Relaxed crystal structures

Cs2Cu3SnF12 (P21/c), relaxed in r2SCAN:
{"group": "P2_1/c", "cell": {"a": 7.959, "b": 7.072, "c": 12.256, "beta": 121.28}, "sites": [["Cs", "4e", 0.3252, 0.0016, 0.6094], ["Cu", "2a", 0, 0, 0], ["Cu", "4e", 0.0102, 0.2298, 0.2566], ["Sn", "2b", 0.5, 0, 0], ["F", "4e", 0.0254, 0.7092, 0.6056], ["F", "4e", 0.0513, 0.5239, 0.8143], ["F", "4e", 0.0833, 0.176, 0.135], ["F", "4e", 0.3332, 0.5433, 0.5734], ["F", "4e", 0.3315, 0.6655, 0.3532], ["F", "4e", 0.3494, 0.227, 0.9061]]}

K3Cu2MgF9 (Cmcm), relaxed in r2SCAN:
{"group": "Cmcm", "cell": {"a": 17.156, "b": 5.727, "c": 7.91}, "sites": [["K", "4b", 0, 0.5, 0], ["K", "8e", 0.1673, 0, 0], ["Mg", "4c", 0, 0.0052, 0.25], ["Cu", "8g", 0.3351, 0.9962, 0.25], ["F", "4a", 0, 0, 0], ["F", "8e", 0.3343, 0, 0], ["F", "8g", 0.0817, 0.7709, 0.25], ["F", "8g", 0.0828, 0.2626, 0.25], ["F", "8g", 0.2529, 0.2165, 0.25]]}

Rb3Cu2MgF9 (Cmcm), relaxed in r2SCAN:
{"group": "Cmcm", "cell": {"a": 17.627, "b": 5.861, "c": 7.994}, "sites": [["Rb", "4b", 0, 0.5, 0], ["Rb", "8e", 0.1684, 0, 0], ["Mg", "4c", 0, 0.0024, 0.25], ["Cu", "8g", 0.3373, 0.9975, 0.25], ["F", "4a", 0, 0, 0], ["F", "8e", 0.3357, 0, 0], ["F", "8g", 0.0797, 0.7709, 0.25], ["F", "8g", 0.0844, 0.2621, 0.25], ["F", "8g", 0.2578, 0.2131, 0.25]]}

Rb3Cu2ZnF9 (Cmcm), relaxed in r2SCAN:
{"group": "Cmcm", "cell": {"a": 17.683, "b": 5.884, "c": 8.028}, "sites": [["Rb", "4b", 0, 0.5, 0], ["Rb", "8e", 0.1678, 0, 0], ["Zn", "4c", 0, 0.0013, 0.25], ["Cu", "8g", 0.3355, 0.997, 0.25], ["F", "4a", 0, 0, 0], ["F", "8e", 0.3346, 0, 0], ["F", "8g", 0.081, 0.7685, 0.25], ["F", "8g", 0.0861, 0.2661, 0.25], ["F", "8g", 0.257, 0.2144, 0.25]]}

K3Cu2MgF9 (P4/nbm), relaxed in r2SCAN:
{"group": "P4/nbm", "origin": 1, "cell": {"a": 5.744, "c": 11.837}, "sites": [["K", "2b", 0, 0, 0.5], ["K", "4g", 0, 0, 0.1696], ["Mg", "2c", 0, 0.5, 0], ["Cu", "4h", 0, 0.5, 0.3333], ["F", "4e", 0.25, 0.25, 0], ["F", "4h", 0, 0.5, 0.1665], ["F", "2d", 0, 0.5, 0.5], ["F", "8m", 0.2316, 0.7316, 0.3341]]}

Rb4Cu3MgF12 (Im-3), relaxed in r2SCAN:
{"group": "Im-3", "cell": {"a": 8.203}, "sites": [["Rb", "8c", 0.25, 0.25, 0.25], ["Cu", "6b", 0, 0.5, 0.5], ["Mg", "2a", 0, 0, 0], ["F", "12d", 0.2486, 0, 0], ["F", "12e", 0.2284, 0, 0.5]]}

LiCuF4 (P21/c), relaxed in r2SCAN:
{"group": "P2_1/c", "cell": {"a": 5.937, "b": 4.539, "c": 5.419, "beta": 122.72}, "sites": [["Cu", "2a", 0, 0, 0], ["Li", "2b", 0.5, 0, 0], ["F", "4e", 0.1392, 0.2752, 0.3142], ["F", "4e", 0.6714, 0.3131, 0.313]]}

KCuF3 (I4/mcm), relaxed in HSE06:
{"group": "I4/mcm", "cell": {"a": 5.937, "c": 7.849}, "sites": [["K", "4a", 0, 0, 0.25], ["Cu", "4d", 0, 0.5, 0], ["F", "4b", 0, 0.5, 0.25], ["F", "8h", 0.2238, 0.7238, 0]]}
